Relaxed structures: Fm-3m TiN(100) on P63/mmc GaS(0001)

6 cells of TiN(100) on 5 of GaS(0001), with [01-1] along [1-100]; the film is strained by +3.5% and −0.4% in the plane and −0.4% along its normal. The learned potential PET-MAD placed the film on the substrate, for up to three pairs of terminations. DFT then relaxed up to 6 Å on each side of the interface, with the rest of the substrate held and the rest of the film rigid, and the same atoms of each slab alone.

The interface (30 Ga, 36 N, 30 S and 36 Ti atoms), relaxed in r2SCAN+rVV10:
132
Lattice="0 6.198 0 -8.946 -3.099 0 0 0 48" pbc="T T F"
S -5.367 -1.03 7.296
S -7.157 2.069 7.296
S -3.578 2.069 7.296
S 0 2.069 7.296
S -1.789 5.168 7.296
Ga -7.157 -2.063 8.377
Ga -5.368 1.036 8.377
Ga -1.789 1.036 8.377
Ga -3.579 4.135 8.377
Ga 0 4.135 8.377
Ga -7.155 -2.067 10.822
Ga -8.944 1.032 10.822
Ga -5.366 1.032 10.822
Ga -1.787 1.032 10.822
Ga -3.576 4.131 10.822
S -5.368 -1.033 11.899
S -7.157 2.066 11.899
S -3.578 2.066 11.899
S 0 2.066 11.899
S -1.789 5.165 11.899
S -7.157 -2.066 15.05
S -5.368 1.033 15.05
S -1.789 1.033 15.05
S -3.578 4.132 15.05
S 0 4.132 15.05
Ga -5.368 -1.033 16.124
Ga -7.157 2.066 16.124
Ga -3.578 2.066 16.124
Ga 0 2.066 16.124
Ga -1.789 5.165 16.124
Ga -5.368 -1.033 18.561
Ga -7.157 2.066 18.561
Ga -3.578 2.066 18.561
Ga 0 2.066 18.561
Ga -1.789 5.165 18.561
S -7.157 -2.066 19.634
S -5.368 1.033 19.634
S -1.789 1.033 19.634
S -3.578 4.132 19.634
S 0 4.132 19.634
S -5.368 -1.033 22.785
S -7.157 2.066 22.785
S -3.578 2.066 22.785
S 0 2.066 22.785
S -1.789 5.165 22.785
Ga -5.371 1.034 23.847
Ga -7.161 -2.067 23.855
Ga -8.941 1.033 23.85
Ga -1.798 1.032 23.851
Ga -3.573 4.13 23.853
Ga -7.168 -2.075 26.297
Ga -8.927 1.03 26.277
Ga -5.375 1.036 26.271
Ga -1.817 1.025 26.284
Ga -3.554 4.122 26.291
S -5.349 -1.022 27.351
S -7.141 2.063 27.415
S -3.614 2.066 27.406
S -0.045 2.074 27.371
S -1.737 5.17 27.393
N -8.487 -2.561 30.146
N -8.49 0.532 30.15
N -2.528 0.535 30.144
N -2.527 3.634 30.145
N -5.512 0.533 30.152
Ti -7.011 2.084 30.206
Ti -3.99 2.081 30.21
Ti -0.992 2.083 30.233
N -5.508 3.637 30.151
Ti -1.079 5.182 30.215
Ti -6.986 -1.014 30.269
Ti -4.05 -1.016 30.253
N -6.998 -1.015 32.226
N -4.027 -1.018 32.223
Ti -2.524 0.538 32.25
N -7.002 2.084 32.223
N -4.006 2.087 32.22
N -1.024 2.086 32.218
N -1.049 5.18 32.218
Ti -8.499 -2.598 32.252
Ti -8.489 0.569 32.253
Ti -5.502 0.572 32.255
Ti -5.513 3.593 32.255
Ti -2.527 3.628 32.25
Ti -6.998 -1.015 34.322
Ti -4.01 -1.007 34.32
Ti -7.001 2.084 34.321
Ti -4.023 2.076 34.32
Ti -1.043 2.075 34.319
Ti -1.03 5.191 34.319
N -8.487 -2.559 34.356
N -8.494 0.529 34.356
N -5.512 0.53 34.357
N -2.527 0.534 34.355
N -5.505 3.638 34.357
N -2.526 3.634 34.355
Ti -8.491 -2.563 36.442
N -6.998 -1.015 36.416
N -4.016 -1.015 36.416
Ti -8.491 0.536 36.442
Ti -5.509 0.536 36.442
Ti -2.527 0.536 36.442
N -6.998 2.084 36.416
N -4.016 2.084 36.416
N -1.034 2.084 36.416
Ti -5.509 3.635 36.442
Ti -2.527 3.635 36.442
N -1.034 5.183 36.416
N -8.489 -2.565 38.533
Ti -6.999 -1.016 38.513
Ti -4.017 -1.016 38.513
N -8.489 0.534 38.533
N -5.507 0.534 38.533
N -2.525 0.534 38.533
Ti -6.999 2.083 38.513
Ti -4.017 2.083 38.513
Ti -1.035 2.083 38.513
N -5.507 3.633 38.533
N -2.525 3.633 38.533
Ti -1.035 5.182 38.513
Ti -8.489 -2.566 40.498
Ti -8.489 0.533 40.498
Ti -5.507 0.533 40.498
Ti -2.525 0.533 40.498
Ti -5.507 3.632 40.498
Ti -2.525 3.632 40.498
N -6.996 -1.014 40.663
N -4.014 -1.014 40.663
N -6.996 2.085 40.663
N -4.014 2.085 40.663
N -1.032 2.085 40.663
N -1.032 5.184 40.663

The strained slab of Fm-3m TiN(100) alone (36 N and 36 Ti atoms), relaxed in r2SCAN+rVV10:
72
Lattice="0 6.198 0 -8.946 -3.099 0 0 0 24" pbc="T T F"
N -8.489 -2.559 6.727
N -8.489 0.539 6.727
N -5.507 0.539 6.727
N -2.525 0.54 6.727
N -5.507 3.638 6.727
N -2.525 3.638 6.727
Ti -6.998 -1.01 6.885
Ti -4.016 -1.011 6.885
Ti -6.998 2.089 6.885
Ti -4.016 2.088 6.885
Ti -1.034 2.088 6.885
Ti -1.034 5.187 6.885
N -6.999 -1.01 8.847
N -4.016 -1.01 8.847
N -6.998 2.089 8.847
N -4.016 2.089 8.847
N -1.034 2.089 8.847
N -1.034 5.188 8.847
Ti -8.489 -2.56 8.887
Ti -8.489 0.54 8.887
Ti -5.507 0.539 8.887
Ti -2.525 0.538 8.887
Ti -5.507 3.639 8.887
Ti -2.525 3.64 8.887
Ti -6.998 -1.01 10.939
Ti -4.016 -1.01 10.939
Ti -6.998 2.089 10.939
Ti -4.016 2.089 10.939
Ti -1.034 2.089 10.939
Ti -1.034 5.189 10.939
N -8.489 -2.559 10.981
N -8.489 0.54 10.981
N -5.507 0.539 10.981
N -2.525 0.54 10.981
N -5.507 3.638 10.981
N -2.525 3.638 10.981
N -6.997 -1.01 13.038
N -4.015 -1.01 13.038
N -6.997 2.089 13.038
N -4.015 2.089 13.038
N -1.033 2.089 13.038
N -1.033 5.188 13.038
Ti -8.49 -2.558 13.064
Ti -8.49 0.541 13.064
Ti -5.508 0.541 13.064
Ti -2.526 0.541 13.064
Ti -5.508 3.64 13.064
Ti -2.526 3.64 13.064
Ti -6.998 -1.011 15.135
Ti -4.016 -1.011 15.135
Ti -6.998 2.088 15.135
Ti -4.016 2.088 15.135
Ti -1.034 2.088 15.135
Ti -1.034 5.187 15.135
N -8.488 -2.56 15.154
N -8.488 0.539 15.154
N -5.506 0.539 15.154
N -2.524 0.539 15.154
N -5.506 3.638 15.154
N -2.524 3.638 15.154
Ti -8.488 -2.561 17.12
Ti -8.488 0.538 17.12
Ti -5.506 0.538 17.12
Ti -2.524 0.538 17.12
Ti -5.506 3.637 17.12
Ti -2.524 3.637 17.12
N -6.995 -1.009 17.285
N -4.013 -1.009 17.285
N -6.995 2.09 17.285
N -4.013 2.09 17.285
N -1.031 2.09 17.285
N -1.031 5.189 17.285
